Relaxed structures: P63/mmc Ru2B3(10-10) on Cmcm YSi(010)

3 cells of Ru2B3(10-10) on 7 of YSi(010), with [1-210] along [10-2]; the film is strained by +2.5% and +0.7% in the plane and −1.0% along its normal. The learned potential PET-MAD placed the film on the substrate, for up to three pairs of terminations. DFT then relaxed up to 6 Å on each side of the interface, with the rest of the substrate held and the rest of the film rigid, and the same atoms of each slab alone.

The interface (90 B, 60 Ru, 42 Si and 42 Y atoms), relaxed in r2SCAN+rVV10:
234
Lattice="-7.6737 4.2762 0 -3.8368 -12.8287 0 0 0 40.32" pbc="T T F"
Y -8.641 -8.546 7.096
Y -4.804 -8.546 7.096
Y -8.641 -4.27 7.096
Y -4.804 -4.27 7.096
Y -8.641 0.006 7.096
Y -4.804 0.006 7.096
Y -0.968 0.006 7.096
Si -6.722 -10.686 7.697
Si -10.559 -6.41 7.697
Si -6.722 -6.41 7.697
Si -2.885 -6.41 7.697
Si -6.722 -2.134 7.697
Si -2.885 -2.134 7.697
Si -6.722 2.142 7.697
Si -4.802 -10.689 9.274
Si -8.638 -6.413 9.274
Si -4.802 -6.412 9.274
Si -8.638 -2.136 9.274
Si -4.801 -2.136 9.274
Si -0.965 -2.136 9.274
Si -4.801 2.14 9.274
Y -10.554 -8.553 9.982
Y -6.717 -8.553 9.982
Y -2.881 -8.553 9.982
Y -6.717 -4.277 9.982
Y -2.881 -4.277 9.982
Y -6.717 0 9.982
Y -2.881 0 9.982
Y -4.796 -10.691 12.277
Y -8.633 -6.414 12.277
Y -4.796 -6.414 12.277
Y -8.633 -2.138 12.277
Y -4.796 -2.138 12.277
Y -0.959 -2.138 12.277
Y -4.796 2.138 12.277
Si -10.551 -8.552 12.957
Si -6.715 -8.552 12.957
Si -2.878 -8.552 12.957
Si -6.715 -4.276 12.957
Si -2.878 -4.276 12.957
Si -6.715 0 12.957
Si -2.878 0 12.957
Si -8.633 -8.552 14.552
Si -4.796 -8.552 14.552
Si -8.633 -4.276 14.552
Si -4.796 -4.276 14.552
Si -8.633 0 14.552
Si -4.796 0 14.552
Si -0.959 0 14.552
Y -6.715 -10.691 15.232
Y -10.551 -6.414 15.232
Y -6.715 -6.414 15.232
Y -2.878 -6.414 15.232
Y -6.715 -2.138 15.232
Y -2.878 -2.138 15.232
Y -6.715 2.138 15.232
Y -8.645 -8.554 17.538
Y -4.793 -8.555 17.538
Y -4.802 -4.277 17.531
Y -8.628 -4.243 17.527
Y -8.648 -0.035 17.524
Y -4.81 0.001 17.538
Y -0.957 -0.003 17.537
Si -6.721 -10.693 18.225
Si -10.536 -6.428 18.183
Si -6.731 -6.425 18.194
Si -2.932 -6.448 18.207
Si -6.674 -2.108 18.204
Si -2.872 -2.129 18.192
Si -6.74 2.147 18.186
Si -4.778 -10.76 19.72
Si -8.633 -6.474 19.672
Si -0.974 -2.083 19.671
Si -4.83 2.199 19.73
Si -4.844 -6.487 19.843
Si -4.762 -2.066 19.836
Y -2.976 -4.35 20.378
Y -6.632 -4.199 20.383
Y -2.784 -8.727 20.473
Y -6.833 0.158 20.472
Y -6.727 -8.64 20.609
Y -2.872 0.086 20.616
Y -10.56 -8.556 21.043
Si -8.652 -2.148 21.196
B -4.743 -10.178 21.702
B -4.886 1.6 21.709
B -4.113 -8.857 22.557
B -9.153 -6.066 22.552
Ru -5.519 -5.616 22.569
Ru -4.116 -2.963 22.571
B -5.522 0.28 22.561
B -8.156 1.763 22.555
Ru -2.935 -6.926 22.67
Ru -1.495 -4.465 22.699
Ru -8.14 -4.112 22.698
Ru -6.699 -1.651 22.672
B -6.584 -7.468 22.883
B -3.053 -1.11 22.881
Ru -3.413 -10.807 23.347
B -7.517 -6.05 23.335
B -2.119 -2.527 23.336
Ru -6.223 2.23 23.349
Ru -6.002 -9.389 23.43
Ru -8.537 -7.95 23.443
B -4.888 -7.499 23.403
B -3.578 -4.949 23.356
B -10.091 -4.637 23.373
B -6.058 -3.629 23.355
B -4.747 -1.08 23.405
Ru -1.098 -0.629 23.444
B -7.218 0.336 23.375
Ru -3.633 0.808 23.433
B -8.654 -2.152 23.502
B -10.574 -8.565 23.945
B -4.207 -12.073 25.011
B -6.736 -10.704 25.003
B -9.267 -9.334 25.012
B -5.316 -8.191 25.089
B -7.87 -6.753 25.081
Ru -4.245 -6.254 25.109
B -10.449 -5.319 25.067
Ru -6.794 -4.843 25.088
Ru -2.843 -3.736 25.088
Ru -9.374 -3.405 25.14
Ru -5.391 -2.325 25.11
B -1.766 -1.825 25.082
Ru -7.936 -0.897 25.14
B -4.32 -0.389 25.092
B -6.861 1.017 25.069
Ru -4.753 -10.168 25.91
Ru -7.303 -8.736 25.9
B -3.674 -8.231 25.906
Ru -9.867 -7.308 25.891
B -6.218 -6.795 25.905
B -2.267 -5.703 25.903
B -8.787 -5.373 25.897
B -4.819 -4.29 25.894
B -7.37 -2.876 25.903
B -3.418 -1.784 25.907
B -5.963 -0.348 25.908
Ru -2.333 0.157 25.902
B -8.524 1.07 25.898
Ru -4.884 1.589 25.911
Ru -7.444 3.005 25.893
B -5.459 -11.416 27.565
B -8.017 -9.991 27.565
B -4.049 -8.906 27.566
B -10.575 -8.565 27.565
B -6.607 -7.481 27.566
Ru -2.965 -6.977 27.563
B -9.165 -6.056 27.566
Ru -5.523 -5.552 27.563
Ru -1.558 -4.453 27.563
Ru -8.081 -4.126 27.563
Ru -4.116 -3.028 27.563
Ru -6.673 -1.602 27.563
B -3.026 -1.099 27.569
B -5.584 0.327 27.569
B -8.142 1.752 27.569
Ru -3.474 -10.869 28.393
Ru -6.032 -9.444 28.393
Ru -8.589 -8.018 28.393
B -4.942 -7.515 28.389
B -7.5 -6.09 28.389
B -3.54 -5.003 28.393
B -10.058 -4.664 28.389
B -6.098 -3.577 28.393
B -2.134 -2.49 28.391
B -8.656 -2.152 28.393
B -4.692 -1.065 28.391
Ru -1.049 -0.562 28.397
B -7.25 0.361 28.391
Ru -3.607 0.863 28.397
Ru -6.165 2.289 28.397
Ru -4.241 -6.26 30.032
Ru -6.799 -4.834 30.032
Ru -2.837 -3.75 30.031
Ru -9.357 -3.409 30.032
Ru -5.394 -2.325 30.031
Ru -7.952 -0.899 30.031
B -4.178 -12.129 30.054
B -6.736 -10.704 30.054
B -9.294 -9.278 30.054
B -5.326 -8.193 30.062
B -7.884 -6.767 30.062
B -10.442 -5.342 30.062
B -1.749 -1.812 30.063
B -4.307 -0.386 30.063
B -6.865 1.039 30.063
Ru -4.748 -10.153 30.863
Ru -7.306 -8.728 30.863
B -3.662 -8.218 30.885
Ru -9.864 -7.303 30.863
B -6.219 -6.793 30.885
B -2.259 -5.717 30.856
B -8.777 -5.367 30.885
B -4.817 -4.292 30.856
B -7.375 -2.866 30.856
B -3.414 -1.785 30.885
B -5.972 -0.36 30.885
Ru -2.331 0.147 30.863
B -8.529 1.066 30.885
Ru -4.889 1.573 30.863
Ru -7.447 2.998 30.863
Ru -1.561 -4.47 32.548
Ru -4.119 -3.045 32.548
Ru -6.677 -1.619 32.548
B -4.032 -8.882 32.633
B -6.59 -7.456 32.633
Ru -2.957 -6.962 32.55
B -9.148 -6.031 32.633
Ru -5.515 -5.537 32.55
Ru -8.073 -4.111 32.55
B -3.041 -1.124 32.633
B -5.599 0.301 32.633
B -8.156 1.727 32.633
B -5.456 -11.418 32.698
B -8.014 -9.992 32.698
B -10.572 -8.567 32.698
Ru -3.454 -10.843 33.21
Ru -6.012 -9.418 33.21
Ru -8.57 -7.992 33.21
B -4.959 -7.538 33.233
B -7.517 -6.112 33.233
B -3.535 -5.005 33.187
B -10.075 -4.687 33.233
B -6.093 -3.579 33.187
B -2.116 -2.469 33.229
B -8.65 -2.154 33.187
B -4.674 -1.043 33.229
Ru -1.063 -0.59 33.214
B -7.232 0.382 33.229
Ru -3.62 0.835 33.214
Ru -6.178 2.26 33.214

The strained slab of P63/mmc Ru2B3(10-10) alone (90 B and 60 Ru atoms), relaxed in r2SCAN+rVV10:
150
Lattice="-7.6737 4.2762 0 -3.8368 -12.8287 0 0 0 24" pbc="T T F"
B -4.048 -8.892 6.734
B -6.606 -7.467 6.734
B -9.164 -6.041 6.734
B -3.049 -1.122 6.735
B -5.607 0.304 6.735
B -8.165 1.729 6.735
B -5.467 -11.421 6.807
B -8.025 -9.996 6.807
B -10.583 -8.571 6.807
Ru -2.993 -7.005 6.764
Ru -5.551 -5.58 6.764
Ru -1.546 -4.434 6.767
Ru -8.109 -4.154 6.764
Ru -4.104 -3.008 6.767
Ru -6.662 -1.583 6.767
B -4.976 -7.552 7.345
B -7.534 -6.127 7.345
B -3.548 -5.007 7.343
B -10.092 -4.701 7.345
B -6.106 -3.581 7.343
B -2.12 -2.461 7.347
B -8.664 -2.156 7.343
B -4.678 -1.035 7.346
B -7.236 0.39 7.346
Ru -3.494 -10.896 7.449
Ru -6.051 -9.471 7.449
Ru -8.609 -8.046 7.448
Ru -1.045 -0.542 7.449
Ru -3.603 0.883 7.449
Ru -6.161 2.309 7.449
B -4.188 -12.133 9.139
B -6.746 -10.708 9.139
B -9.304 -9.283 9.139
B -5.337 -8.197 9.096
B -7.894 -6.772 9.096
Ru -4.259 -6.273 9.127
B -10.452 -5.346 9.096
Ru -6.817 -4.848 9.127
Ru -2.838 -3.74 9.127
Ru -9.375 -3.422 9.127
Ru -5.396 -2.314 9.127
B -1.76 -1.816 9.097
Ru -7.954 -0.889 9.127
B -4.318 -0.391 9.098
B -6.876 1.035 9.098
Ru -4.762 -10.164 9.939
Ru -7.32 -8.739 9.939
B -3.679 -8.235 9.919
Ru -9.878 -7.313 9.939
B -6.237 -6.81 9.919
B -2.27 -5.719 9.913
B -8.795 -5.384 9.919
B -4.828 -4.294 9.913
B -7.386 -2.868 9.913
B -3.418 -1.778 9.919
B -5.976 -0.352 9.919
Ru -2.335 0.151 9.941
B -8.534 1.073 9.919
Ru -4.893 1.576 9.941
Ru -7.45 3.002 9.941
B -5.468 -11.42 11.587
B -8.026 -9.995 11.587
B -4.059 -8.91 11.588
B -10.584 -8.569 11.587
B -6.616 -7.485 11.588
Ru -2.974 -6.981 11.585
B -9.174 -6.06 11.588
Ru -5.532 -5.556 11.585
Ru -1.567 -4.457 11.585
Ru -8.09 -4.13 11.585
Ru -4.125 -3.031 11.585
Ru -6.683 -1.606 11.585
B -3.035 -1.103 11.591
B -5.593 0.323 11.591
B -8.151 1.748 11.591
Ru -3.483 -10.873 12.415
Ru -6.041 -9.448 12.415
Ru -8.599 -8.022 12.415
B -4.951 -7.519 12.411
B -7.509 -6.094 12.411
B -3.55 -5.006 12.415
B -10.067 -4.668 12.411
B -6.107 -3.581 12.415
B -2.143 -2.494 12.413
B -8.665 -2.156 12.415
B -4.701 -1.068 12.413
Ru -1.058 -0.566 12.418
B -7.259 0.357 12.413
Ru -3.616 0.859 12.418
Ru -6.174 2.285 12.418
B -4.187 -12.133 14.076
B -6.745 -10.708 14.076
B -9.303 -9.282 14.076
B -5.335 -8.196 14.084
B -7.893 -6.771 14.084
Ru -4.251 -6.264 14.053
B -10.451 -5.346 14.084
Ru -6.809 -4.838 14.053
Ru -2.846 -3.754 14.053
Ru -9.366 -3.413 14.053
Ru -5.404 -2.328 14.053
B -1.759 -1.816 14.085
Ru -7.962 -0.903 14.053
B -4.316 -0.39 14.085
B -6.874 1.035 14.085
Ru -4.757 -10.157 14.884
Ru -7.315 -8.732 14.884
B -3.671 -8.222 14.907
Ru -9.873 -7.307 14.884
B -6.229 -6.796 14.907
B -2.268 -5.721 14.878
B -8.787 -5.371 14.907
B -4.826 -4.296 14.878
B -7.384 -2.87 14.878
B -3.423 -1.789 14.907
B -5.981 -0.363 14.907
Ru -2.34 0.143 14.884
B -8.539 1.062 14.907
Ru -4.898 1.569 14.884
Ru -7.456 2.994 14.884
Ru -2.966 -6.966 16.572
Ru -5.524 -5.541 16.572
Ru -1.57 -4.474 16.57
Ru -8.082 -4.115 16.572
Ru -4.128 -3.049 16.57
Ru -6.686 -1.623 16.57
B -5.465 -11.422 16.72
B -8.023 -9.996 16.72
B -4.042 -8.885 16.655
B -10.581 -8.571 16.72
B -6.6 -7.46 16.655
B -9.158 -6.035 16.655
B -3.05 -1.128 16.655
B -5.608 0.297 16.655
B -8.166 1.723 16.655
Ru -3.463 -10.847 17.231
Ru -6.021 -9.421 17.231
Ru -8.579 -7.996 17.231
B -3.544 -5.008 17.209
B -6.102 -3.583 17.209
B -8.66 -2.158 17.209
Ru -1.072 -0.594 17.236
Ru -3.63 0.831 17.236
Ru -6.188 2.257 17.236
B -4.968 -7.542 17.255
B -7.526 -6.116 17.255
B -10.084 -4.691 17.255
B -2.125 -2.472 17.251
B -4.683 -1.047 17.251
B -7.241 0.378 17.251
